Relaxed structures from a DFT study of Ag on Si's site in SiGe (F-43m)

They can include metastable forms and reference structures, such as a clean host or a free molecule. Learned potentials proposed many of the starting structures, and made any amorphous part.

A periodic cell (AgGe128Si127, charge +1), relaxed in r2SCAN:
256
Lattice="-11.0935 11.0935 11.0935 11.0935 -11.0935 11.0935 11.0935 11.0935 -11.0935" pbc="T T T"
Si 9.716 9.705 -9.698
Ge 8.329 8.318 -8.314
Ge 13.86 8.317 -8.318
Si 6.942 9.707 -6.933
Ge 5.555 8.317 -5.553
Ge 8.329 11.097 -5.552
Ge 11.099 8.317 -5.548
Ge 5.563 13.885 -5.549
Si 6.942 6.929 -4.169
Si 12.48 6.931 -4.156
Si 9.716 9.71 -4.168
Si 6.945 12.488 -4.172
Ge 8.323 2.77 -2.768
Ge 19.409 2.772 -2.773
Ge 5.553 5.54 -2.789
Ge 11.094 5.542 -2.771
Ge 16.637 5.544 -2.773
Ge 8.334 8.317 -2.79
Ge 5.557 11.098 -2.795
Ge 13.873 2.798 -2.724
Si 4.159 1.388 -1.388
Si 9.694 1.399 -1.351
Si 15.256 1.39 -1.36
Si 6.931 4.162 -1.386
Si 12.473 4.179 -1.356
Si 18.025 4.159 -1.386
Si 4.162 6.931 -1.412
Si 9.705 6.934 -1.388
Si 6.951 9.714 -1.417
Si 4.172 12.493 -1.421
Ge 2.783 11.104 -0.053
Ge 2.772 0.001 -0.001
Ge 8.309 0.004 0.022
Ge 13.869 0.003 0.023
Ge 19.427 0.005 0.017
Ge 0.001 2.779 -0.002
Ge 5.544 2.778 0
Ge 11.089 2.785 0.022
Ge 16.647 2.781 0.017
Ge 2.779 5.523 -0.049
Ge 8.316 5.55 0
Ge 13.87 5.561 0.017
Ge 5.571 8.315 -0.049
Ge 11.092 8.321 -0.001
Ge 8.315 11.093 -0.002
Ge 5.543 13.864 -0.005
Ge 2.772 16.636 -0.002
Ge 0 19.413 -0.001
Si 1.373 6.909 1.316
Si 4.186 9.721 1.315
Si 1.399 12.507 1.315
Si 4.15 -1.384 1.395
Si 9.7 -1.386 1.401
Si 15.26 -1.386 1.401
Si 1.386 1.39 1.384
Si 6.921 1.395 1.399
Si 12.479 1.394 1.401
Si 18.035 1.392 1.396
Si -1.381 4.173 1.387
Si 4.148 4.169 1.382
Si 9.699 4.173 1.399
Si 15.258 4.17 1.396
Si 6.924 6.945 1.382
Si 12.477 6.944 1.395
Si 9.703 9.707 1.384
Si 6.92 12.475 1.387
Si -1.376 15.246 1.382
Si 4.153 15.242 1.387
Si 1.386 18.024 1.384
Ge 2.779 8.315 2.6
Ge -0.006 11.099 2.599
Ge 8.311 -2.777 2.78
Ge 13.872 -2.779 2.78
Ge 0.006 0.004 2.776
Ge 5.537 0.003 2.779
Ge 11.087 0.006 2.78
Ge 16.648 0.005 2.78
Ge -2.762 2.785 2.777
Ge 2.768 2.78 2.772
Ge 8.302 2.792 2.777
Ge 13.87 2.783 2.78
Ge 0.014 5.566 2.773
Ge 5.513 5.58 2.766
Ge 11.09 5.557 2.779
Ge -2.755 8.335 2.772
Ge 8.314 8.325 2.772
Ge 5.528 11.08 2.773
Ge 11.089 11.088 2.776
Ge -2.741 13.834 2.766
Ge 2.758 13.849 2.772
Ge 8.309 13.856 2.777
Ge 0.004 16.635 2.772
Ge 5.534 16.63 2.777
Si 1.386 -1.386 4.16
Si 6.924 -1.386 4.16
Si 12.48 -1.386 4.16
Si -1.379 1.393 4.16
Si 4.152 1.393 4.161
Si 9.695 1.399 4.162
Si 15.264 1.399 4.159
Si -4.137 4.185 4.158
Si 1.386 4.169 4.16
Si 6.909 4.185 4.163
Si 12.48 4.169 4.16
Si 9.701 6.942 4.161
Si -1.326 6.996 4.166
Si 4.098 6.996 4.155
Si -4.152 9.707 4.16
Ag 1.384 9.707 4.159
Si 6.925 9.708 4.161
Si -1.325 12.418 4.155
Si 4.098 12.419 4.166
Si 9.701 12.473 4.16
Si -4.136 15.23 4.163
Si 1.386 15.246 4.161
Si 6.909 15.23 4.158
Si -1.379 18.022 4.161
Si 4.152 18.022 4.16
Ge 5.537 -2.775 5.542
Ge 11.087 -2.779 5.541
Ge 2.767 0.004 5.545
Ge 8.311 0.005 5.54
Ge 13.872 0.006 5.541
Ge 0.004 2.78 5.549
Ge 5.534 2.785 5.544
Ge 11.089 2.783 5.541
Ge 2.758 5.566 5.549
Ge 8.309 5.559 5.544
Ge 13.869 5.557 5.542
Ge -5.541 8.325 5.549
Ge 5.528 8.335 5.549
Ge 11.089 8.327 5.545
Ge -2.755 11.079 5.549
Ge 8.314 11.09 5.549
Ge 0.014 13.849 5.549
Ge -5.536 13.855 5.544
Ge -2.762 16.63 5.544
Ge 2.768 16.635 5.549
Ge -2.741 5.58 5.555
Ge 5.514 13.835 5.555
Ge -0.006 8.315 5.72
Ge 2.778 11.098 5.719
Si 6.921 -4.167 6.922
Si 12.479 -4.166 6.92
Si 4.149 -1.388 6.925
Si 9.699 -1.386 6.92
Si 15.26 -1.386 6.92
Si 1.386 1.39 6.937
Si 6.924 1.393 6.925
Si 12.48 1.394 6.92
Si -1.376 4.169 6.939
Si 4.153 4.173 6.934
Si 9.701 4.17 6.925
Si 15.261 4.173 6.922
Si -4.152 6.945 6.939
Si 6.92 6.94 6.934
Si 12.482 6.944 6.926
Si -6.931 9.707 6.937
Si 9.703 9.708 6.937
Si -4.148 12.475 6.934
Si 6.925 12.47 6.939
Si -1.381 15.241 6.934
Si 4.148 15.246 6.939
Si 1.398 6.908 7.006
Si -1.413 9.719 7.006
Si 4.185 9.695 7.005
Si 1.374 12.506 7.005
Ge 11.089 -5.557 8.299
Ge 2.772 -2.773 8.322
Ge 8.309 -2.776 8.299
Ge 13.869 -2.775 8.298
Ge 0 0.001 8.322
Ge 5.532 0.005 8.303
Ge 11.09 0.003 8.298
Ge -2.772 2.778 8.321
Ge 2.772 2.779 8.323
Ge 8.312 2.781 8.304
Ge 13.87 2.784 8.299
Ge -5.544 5.549 8.321
Ge 5.543 5.551 8.326
Ge 11.089 5.561 8.304
Ge -8.32 8.321 8.322
Ge 8.315 8.322 8.323
Ge -5.542 11.093 8.323
Ge -0.007 5.522 8.37
Ge -2.799 8.314 8.37
Ge 2.783 8.31 8.373
Ge -0.011 11.104 8.373
Ge 5.571 11.1 8.37
Si 9.706 -9.706 9.709
Si 12.473 -6.951 9.677
Si 4.159 -4.16 9.709
Si 9.694 -4.171 9.672
Si 1.386 -1.386 9.707
Si 6.914 -1.393 9.676
Si 12.48 -1.386 9.676
Si -1.387 1.388 9.709
Si 4.16 1.387 9.706
Si 9.703 1.39 9.681
Si 1.393 4.142 9.738
Si -4.159 4.162 9.707
Si 6.934 4.159 9.707
Si 12.486 4.179 9.677
Si -6.933 6.934 9.709
Si -1.39 6.931 9.733
Si 4.171 6.922 9.742
Si 9.706 6.933 9.706
Si -9.707 9.707 9.707
Si -4.179 9.714 9.738
Si 1.386 9.707 9.738
Si 6.951 9.701 9.738
Ge 11.082 -2.783 11.041
Ge 8.294 0.007 11.044
Ge 11.087 2.799 11.044
Ge 8.323 -5.543 11.088
Ge 5.551 -2.772 11.092
Ge 2.774 0 11.093
Ge -0.005 2.76 11.111
Ge 5.55 2.772 11.094
Ge -2.781 5.54 11.11
Ge 2.777 5.537 11.116
Ge 8.322 5.544 11.094
Ge -5.561 8.316 11.111
Ge -0.003 8.318 11.116
Ge 5.557 8.317 11.116
Si 9.68 -1.398 12.408
Si 6.945 -4.153 12.48
Si 4.163 -1.386 12.477
Si 1.388 1.377 12.489
Si 6.941 1.376 12.476
Si 4.167 4.149 12.493
Si -1.392 4.152 12.49
Si -4.17 6.929 12.49
Si 1.387 6.927 12.495
Si 6.945 6.926 12.493
Ge 5.557 -5.534 13.87
Ge 2.776 -2.767 13.869
Ge 5.552 -0.004 13.865
Ge 2.775 2.764 13.873
Ge -0.004 5.539 13.874
Ge 5.564 5.53 13.87
Si 4.165 -4.152 15.253
Si 1.386 -1.386 15.254
Si 4.165 1.379 15.255
Si 1.386 4.152 15.254
Si -1.399 6.923 15.252
Si 4.171 6.923 15.255
Ge 2.777 -0.005 16.639
Ge -0.003 2.764 16.635
Ge -2.791 5.53 16.638
Ge 2.777 5.538 16.634
Si 1.384 1.377 18.019
Si -1.395 4.149 18.015
Si 4.165 4.152 18.018
Ge -0.001 0 19.415
Ge 2.777 2.76 19.397

A periodic cell (AgGe128Si127, charge +1, net moment 2 μB), relaxed in HSE06:
256
Lattice="-11.1025 11.1025 11.1025 11.1025 -11.1025 11.1025 11.1025 11.1025 -11.1025" pbc="T T T"
Si 9.713 9.718 -9.714
Ge 8.327 8.331 -8.326
Si 9.709 6.948 -6.931
Si 6.938 9.717 -6.94
Ge 8.337 11.102 -5.561
Ge 5.555 13.877 -5.557
Ge 8.326 5.552 -5.549
Ge 13.885 5.579 -5.523
Ge 11.103 8.332 -5.547
Si 9.712 4.165 -4.159
Si 15.265 4.165 -4.158
Si 6.937 6.94 -4.161
Si 9.714 9.718 -4.162
Si 6.956 12.495 -4.18
Si 4.171 15.271 -4.172
Si 12.485 6.956 -4.146
Ge 2.773 2.775 -2.775
Ge 8.325 2.776 -2.772
Ge 13.878 2.776 -2.772
Ge 5.552 5.548 -2.777
Ge 11.102 5.552 -2.772
Ge 8.33 8.325 -2.777
Ge 5.579 11.095 -2.803
Si 4.157 1.39 -1.382
Si 9.714 1.388 -1.386
Si 15.267 1.386 -1.387
Si 1.387 4.162 -1.388
Si 6.938 4.163 -1.385
Si 12.489 4.164 -1.386
Si 18.041 4.161 -1.387
Si 4.162 6.934 -1.389
Si 9.714 6.94 -1.385
Si 15.262 6.938 -1.387
Si 6.943 9.715 -1.389
Si 4.199 12.495 -1.421
Si 1.432 15.268 -1.39
Ge 2.84 11.038 -0.128
Ge 2.773 0.001 0.003
Ge 8.327 0.002 0.001
Ge 19.428 0.002 -0.001
Ge 0 2.776 0.001
Ge 5.55 2.776 0.002
Ge 11.102 2.775 -0.001
Ge 16.653 2.774 0
Ge 2.776 5.548 0
Ge 8.327 5.551 -0.001
Ge 13.876 5.55 0.001
Ge -0.001 8.32 0
Ge 5.555 8.322 -0.008
Ge 11.102 8.327 0.002
Ge 8.33 11.102 0
Ge 5.558 13.878 0
Ge 2.789 16.672 0.008
Ge 0.002 19.436 0.003
Si 4.164 -1.385 1.388
Si 9.72 -1.382 1.386
Si 15.267 -1.39 1.39
Si 1.388 1.389 1.389
Si 6.939 1.389 1.388
Si 12.491 1.387 1.387
Si 18.041 1.388 1.387
Si -1.389 4.162 1.388
Si 4.164 4.163 1.389
Si 9.715 4.163 1.389
Si 15.26 4.158 1.386
Si 1.386 6.933 1.386
Si 6.941 6.936 1.392
Si 12.489 6.939 1.388
Si 4.161 9.717 1.386
Si 9.715 9.714 1.389
Ag 1.42 12.458 1.421
Si 6.944 12.492 1.387
Si -1.391 15.268 1.432
Si 4.199 15.299 1.384
Si 1.39 18.051 1.391
Ge 2.779 -2.77 2.779
Ge 8.337 -2.766 2.777
Ge 0.002 0.001 2.774
Ge 5.552 0.002 2.775
Ge 11.105 0.002 2.775
Ge 16.654 0 2.774
Ge -2.775 2.775 2.774
Ge 2.777 2.777 2.778
Ge 8.326 2.777 2.774
Ge 13.876 2.773 2.775
Ge -0.001 5.548 2.776
Ge 16.643 5.541 2.777
Ge 5.549 5.553 2.777
Ge 11.101 5.552 2.774
Ge 2.767 8.331 2.768
Ge 8.324 8.329 2.777
Ge 13.876 8.326 2.775
Ge -0.128 11.038 2.841
Ge 5.547 11.111 2.768
Ge 11.1 11.1 2.778
Ge 2.841 14.005 2.842
Ge 0.008 16.672 2.789
Si 4.165 -4.158 4.166
Si 15.263 -4.163 4.163
Si 1.387 -1.385 4.165
Si 6.938 -1.387 4.161
Si 12.49 -1.389 4.161
Si -1.383 1.39 4.158
Si 4.165 1.386 4.166
Si 9.713 1.388 4.16
Si 15.267 1.388 4.161
Si 1.389 4.163 4.165
Si 6.939 4.163 4.165
Si 12.49 4.164 4.16
Si -1.389 6.934 4.163
Si 4.161 6.943 4.162
Si 9.715 6.938 4.165
Si 1.385 9.717 4.162
Si 6.935 9.717 4.162
Si -1.422 12.495 4.2
Si 4.162 12.493 4.162
Si -4.173 15.271 4.171
Si 1.383 15.299 4.2
Ge 11.103 -2.78 5.546
Ge 16.656 -2.778 5.547
Ge 8.327 -0.001 5.547
Ge 13.881 -0.004 5.545
Ge 11.104 2.773 5.545
Ge 2.776 5.553 5.55
Ge 13.879 5.55 5.547
Ge 5.548 8.329 5.549
Ge 2.767 11.111 5.548
Ge 8.324 11.102 5.55
Ge 8.33 -5.55 5.553
Ge 5.553 -2.771 5.554
Ge 2.775 0.002 5.552
Ge 0.001 2.776 5.551
Ge 5.553 2.778 5.553
Ge -2.778 5.548 5.553
Ge 8.326 5.552 5.552
Ge -0.009 8.322 5.556
Ge 11.099 8.325 5.554
Ge -2.804 11.095 5.58
Ge -5.557 13.877 5.556
Ge -0.001 13.878 5.559
Ge 5.556 13.886 5.557
Si 15.262 -6.939 6.941
Si 6.938 -4.165 6.938
Si 12.485 -4.181 6.922
Si 4.16 -1.387 6.939
Si 9.709 -1.396 6.93
Si 15.268 -1.39 6.934
Si 1.387 1.389 6.939
Si 6.938 1.378 6.939
Si 12.492 1.385 6.93
Si -1.386 4.163 6.939
Si 4.164 4.163 6.94
Si 9.721 4.156 6.94
Si -4.162 6.94 6.938
Si 1.391 6.936 6.942
Si 6.94 6.938 6.94
Si 12.5 6.939 6.939
Si -6.941 9.718 6.939
Si -1.389 9.715 6.944
Si 4.161 9.717 6.935
Si 9.715 9.714 6.94
Si 1.386 12.492 6.945
Si 6.942 12.487 6.942
Si -4.181 12.495 6.957
Ge 8.327 -8.326 8.328
Ge 11.102 -5.555 8.326
Ge 5.553 -5.55 8.331
Ge 2.776 -2.766 8.338
Ge 8.326 -2.778 8.327
Ge 13.885 -2.804 8.299
Ge 0 0.002 8.328
Ge 5.546 -0.001 8.328
Ge 11.11 -0.014 8.309
Ge -2.773 2.776 8.326
Ge 2.773 2.777 8.326
Ge 8.324 2.781 8.325
Ge 13.891 2.768 8.309
Ge -5.55 5.552 8.327
Ge -0.002 5.551 8.328
Ge 5.551 5.552 8.327
Ge 11.097 5.553 8.325
Ge -8.326 8.331 8.328
Ge -2.778 8.325 8.331
Ge 2.776 8.329 8.325
Ge 8.326 8.326 8.327
Ge -5.562 11.102 8.338
Ge -0.001 11.102 8.33
Ge 5.549 11.102 8.325
Si 9.715 -9.715 9.716
Si 9.712 -4.168 9.713
Si 1.385 -1.382 9.721
Si 6.929 -1.396 9.71
Si 12.485 -1.424 9.681
Si 9.711 1.343 9.712
Si -1.387 1.388 9.715
Si 4.159 1.388 9.714
Si -4.16 4.165 9.713
Si 1.388 4.163 9.715
Si 6.939 4.156 9.722
Si -6.932 6.948 9.71
Si -1.386 6.94 9.715
Si 4.164 6.938 9.716
Si 9.721 6.939 9.722
Si -9.715 9.718 9.714
Si -4.163 9.718 9.715
Si 1.389 9.714 9.716
Si 6.94 9.714 9.716
Ge 11.018 2.858 11.019
Ge 8.325 -5.555 11.103
Ge 5.545 -2.78 11.104
Ge 2.774 0.002 11.105
Ge 8.308 -0.014 11.111
Ge -0.001 2.775 11.103
Ge 5.544 2.773 11.105
Ge -2.773 5.552 11.102
Ge 2.773 5.552 11.102
Ge 8.325 5.553 11.098
Ge -5.548 8.332 11.104
Ge 0.001 8.327 11.103
Ge 5.553 8.325 11.1
Ge 2.777 11.1 11.101
Si 6.921 -4.181 12.486
Si 4.16 -1.389 12.49
Si 9.681 -1.424 12.486
Si 1.386 1.387 12.492
Si 6.929 1.385 12.493
Si -1.387 4.164 12.49
Si 4.159 4.164 12.491
Si 1.387 6.939 12.49
Si 6.939 6.939 12.501
Si -4.146 6.956 12.486
Ge 8.298 -2.804 13.886
Ge 5.545 -0.004 13.882
Ge -2.773 2.776 13.879
Ge 2.774 2.773 13.877
Ge 8.308 2.768 13.892
Ge -5.523 5.579 13.886
Ge 0 5.55 13.876
Ge 5.546 5.55 13.879
Ge 2.775 8.326 13.876
Si 6.94 -6.939 15.262
Si 4.162 -4.163 15.263
Si 1.389 -1.39 15.268
Si 6.933 -1.39 15.268
Si -1.388 1.386 15.267
Si 4.16 1.388 15.267
Si -4.159 4.165 15.266
Si 1.385 4.158 15.261
Si -1.388 6.938 15.262
Ge 2.776 5.541 16.644
Ge 5.546 -2.778 16.657
Ge 2.773 0 16.655
Ge -0.001 2.774 16.654
Si 1.386 1.388 18.042
Si -1.388 4.161 18.041
Ge -0.001 0.002 19.429

A periodic cell (AgGe128Si127, net moment 1 μB), relaxed in r2SCAN:
256
Lattice="-11.0935 11.0935 11.0935 11.0935 -11.0935 11.0935 11.0935 11.0935 -11.0935" pbc="T T T"
Si 9.706 9.706 -9.707
Ge 8.319 8.32 -8.32
Si 6.933 9.707 -6.934
Ge 8.326 11.093 -5.554
Ge 13.867 5.561 -5.531
Ge 5.547 8.319 -5.548
Ge 11.093 8.32 -5.546
Ge 5.546 13.867 -5.547
Si 4.158 4.159 -4.161
Si 15.253 4.16 -4.159
Si 6.933 6.933 -4.16
Si 4.16 9.706 -4.161
Si 9.707 9.707 -4.161
Si 6.944 12.482 -4.171
Si 4.158 15.252 -4.159
Si 12.477 6.944 -4.149
Ge 2.772 2.773 -2.773
Ge 8.319 2.773 -2.773
Ge 13.866 2.773 -2.773
Ge 5.547 5.545 -2.774
Ge 11.092 5.546 -2.773
Ge 8.321 8.319 -2.774
Ge 5.562 11.092 -2.789
Ge 2.771 13.864 -2.772
Ge 5.545 16.639 -2.772
Si 4.155 1.388 -1.382
Si 9.706 1.386 -1.387
Si 15.253 1.387 -1.387
Si 1.386 4.16 -1.387
Si 6.933 4.159 -1.386
Si 12.48 4.16 -1.387
Si 4.16 6.932 -1.387
Si 9.707 6.932 -1.386
Si 6.934 9.706 -1.387
Si 4.172 12.475 -1.399
Si 6.932 15.252 -1.385
Si 4.158 18.025 -1.385
Ge 2.832 11.036 -0.06
Ge 2.771 -0.001 0.002
Ge 8.319 0 0
Ge 13.864 0.002 -0.001
Ge 19.413 0 0.001
Ge 0.001 2.774 0.002
Ge 5.546 2.773 0.001
Ge 11.094 2.771 -0.001
Ge 16.639 2.772 0
Ge 2.773 5.547 0
Ge 8.326 5.54 0
Ge 13.865 5.546 0
Ge 0.001 8.322 0.002
Ge 5.561 8.305 0
Ge 11.093 8.32 0.001
Ge 8.319 11.093 0
Ge 5.544 13.865 0.002
Ge 2.771 16.638 0.003
Ge -0.001 19.414 0
Si 4.159 -1.387 1.387
Si 9.71 -1.383 1.386
Si 15.248 -1.382 1.388
Si 1.386 1.386 1.387
Si 6.932 1.386 1.387
Si 12.479 1.386 1.387
Si 18.026 1.386 1.387
Si -1.388 4.16 1.387
Si 4.159 4.16 1.387
Si 9.71 4.156 1.388
Si 15.248 4.155 1.386
Si 1.386 6.933 1.387
Si 6.943 6.922 1.389
Si 12.479 6.933 1.387
Si 4.171 9.695 1.381
Si 9.706 9.706 1.386
Ag 1.383 12.482 1.386
Si 6.933 12.48 1.387
Si 4.172 15.264 1.392
Si 1.386 18.027 1.387
Ge 2.773 -2.774 2.774
Ge 8.326 -2.767 2.774
Ge 13.865 -2.774 2.773
Ge 0.001 -0.001 2.772
Ge 5.546 0 2.773
Ge 11.094 0.001 2.775
Ge 16.639 0 2.773
Ge -2.774 2.773 2.773
Ge 2.771 2.774 2.772
Ge 8.319 2.773 2.773
Ge 13.864 2.771 2.775
Ge -0.001 5.547 2.774
Ge 5.546 5.547 2.774
Ge 11.093 5.546 2.773
Ge 16.632 5.539 2.774
Ge 2.77 8.324 2.771
Ge 8.319 8.32 2.774
Ge -0.061 11.034 2.833
Ge 5.543 11.096 2.772
Ge -2.773 13.864 2.772
Ge 2.833 13.924 2.833
Ge 0.002 16.638 2.772
Si 4.16 -4.16 4.161
Si 9.707 -4.159 4.159
Si 15.252 -4.161 4.16
Si 1.386 -1.387 4.16
Si 6.933 -1.386 4.159
Si 12.48 -1.387 4.161
Si -1.383 1.388 4.156
Si 4.155 1.385 4.156
Si 9.705 1.387 4.16
Si 15.253 1.386 4.161
Si 1.386 4.16 4.16
Si 6.931 4.159 4.159
Si 12.479 4.16 4.16
Si 18.025 4.159 4.159
Si -1.388 6.932 4.161
Si 4.157 6.935 4.158
Si 9.707 6.934 4.159
Si 15.252 6.932 4.159
Si -4.162 9.706 4.161
Si 1.38 9.695 4.172
Si 6.931 9.708 4.159
Si -1.4 12.475 4.173
Si 4.173 12.486 4.174
Si -4.16 15.252 4.159
Si 1.391 15.264 4.172
Si -1.386 18.025 4.159
Ge 8.321 -5.546 5.548
Ge 5.547 -2.772 5.548
Ge 11.093 -2.774 5.547
Ge 2.772 0 5.547
Ge 8.319 -0.001 5.546
Ge 13.866 -0.001 5.547
Ge 0 2.773 5.547
Ge 5.538 2.774 5.539
Ge 11.092 2.773 5.546
Ge -2.775 5.545 5.548
Ge 2.773 5.547 5.547
Ge 8.318 5.548 5.545
Ge 13.866 5.547 5.546
Ge -5.55 8.319 5.548
Ge 5.544 8.322 5.545
Ge 11.092 8.327 5.539
Ge 2.771 11.096 5.544
Ge 8.319 11.093 5.547
Ge -5.548 13.867 5.547
Ge 0.001 13.864 5.545
Ge -2.773 16.638 5.546
Ge -0.002 8.305 5.562
Ge -2.79 11.092 5.563
Ge 5.563 13.868 5.564
Si 9.707 -6.934 6.935
Si 6.933 -4.16 6.934
Si 12.477 -4.171 6.923
Si 4.158 -1.386 6.934
Si 9.707 -1.386 6.935
Si 1.386 1.386 6.934
Si 6.92 1.384 6.922
Si 12.479 1.386 6.933
Si -1.387 4.159 6.934
Si 4.158 4.159 6.933
Si 9.705 4.16 6.932
Si -4.161 6.933 6.934
Si 1.388 6.922 6.945
Si 6.932 6.934 6.933
Si 12.482 6.945 6.921
Si -6.935 9.707 6.934
Si -1.388 9.706 6.935
Si 4.157 9.708 6.932
Si 9.707 9.707 6.933
Si -4.172 12.482 6.945
Si 1.386 12.48 6.934
Si 6.944 12.478 6.945
Si -1.386 15.252 6.932
Ge 8.327 -8.32 8.328
Ge 5.547 -5.546 8.322
Ge 11.092 -5.547 8.32
Ge 2.773 -2.767 8.327
Ge 8.321 -2.772 8.322
Ge 13.867 -2.789 8.305
Ge -0.001 0 8.32
Ge 5.545 -0.001 8.32
Ge 11.095 0.001 8.322
Ge -2.774 2.773 8.32
Ge 2.772 2.773 8.32
Ge 8.302 2.774 8.303
Ge -0.001 5.539 8.327
Ge 5.544 5.548 8.319
Ge 11.091 5.564 8.303
Ge -8.321 8.32 8.32
Ge -2.775 8.319 8.322
Ge 2.773 8.32 8.32
Ge 8.318 8.322 8.319
Ge -5.555 11.093 8.327
Ge -0.001 11.093 8.32
Ge 5.546 11.093 8.32
Si 9.71 -9.708 9.711
Si 6.933 -6.934 9.708
Si 4.158 -4.16 9.708
Si 9.707 -4.159 9.708
Si 1.385 -1.383 9.711
Si 6.933 -1.386 9.708
Si 12.484 -1.399 9.696
Si -1.388 1.386 9.707
Si 4.159 1.387 9.707
Si 9.691 1.389 9.692
Si 1.387 4.156 9.711
Si 6.931 4.16 9.707
Si 12.477 4.175 9.692
Si -1.387 6.932 9.708
Si 4.158 6.934 9.708
Si 9.706 6.934 9.707
Si -9.708 9.706 9.707
Si -4.162 9.707 9.708
Si 1.385 9.706 9.707
Si 6.932 9.708 9.708
Ge 11.021 2.845 11.021
Ge 8.319 -5.547 11.094
Ge 5.546 -2.774 11.094
Ge 2.774 0.001 11.095
Ge 8.321 0.001 11.096
Ge -0.002 2.771 11.095
Ge 5.545 2.773 11.094
Ge -2.774 5.546 11.093
Ge 2.772 5.546 11.094
Ge 8.302 5.563 11.092
Ge -5.548 8.32 11.094
Ge 0 8.32 11.094
Ge 5.538 8.327 11.093
Si 6.921 -4.172 12.478
Si 4.159 -1.387 12.481
Si 9.693 -1.4 12.485
Si 1.386 1.386 12.48
Si 6.932 1.386 12.48
Si -1.388 4.16 12.481
Si 4.159 4.16 12.48
Si 9.691 4.174 12.478
Si -4.15 6.944 12.478
Si 1.386 6.933 12.48
Si 6.921 6.945 12.483
Ge 2.772 -2.774 13.866
Ge 8.303 -2.79 13.868
Ge -0.002 0.002 13.865
Ge 5.546 -0.001 13.867
Ge -2.774 2.773 13.867
Ge 2.774 2.771 13.865
Ge -0.001 5.546 13.866
Ge 5.545 5.547 13.867
Ge -5.532 5.562 13.868
Si 1.387 -1.382 15.249
Si 1.385 4.156 15.25
Si -1.388 1.387 15.254
Si 4.159 1.386 15.254
Si -4.16 4.16 15.255
Ge 2.772 0 16.64
Ge -0.001 2.773 16.64
Ge 2.773 5.54 16.634
Si 1.386 1.387 18.027
Ge 0 0 19.414
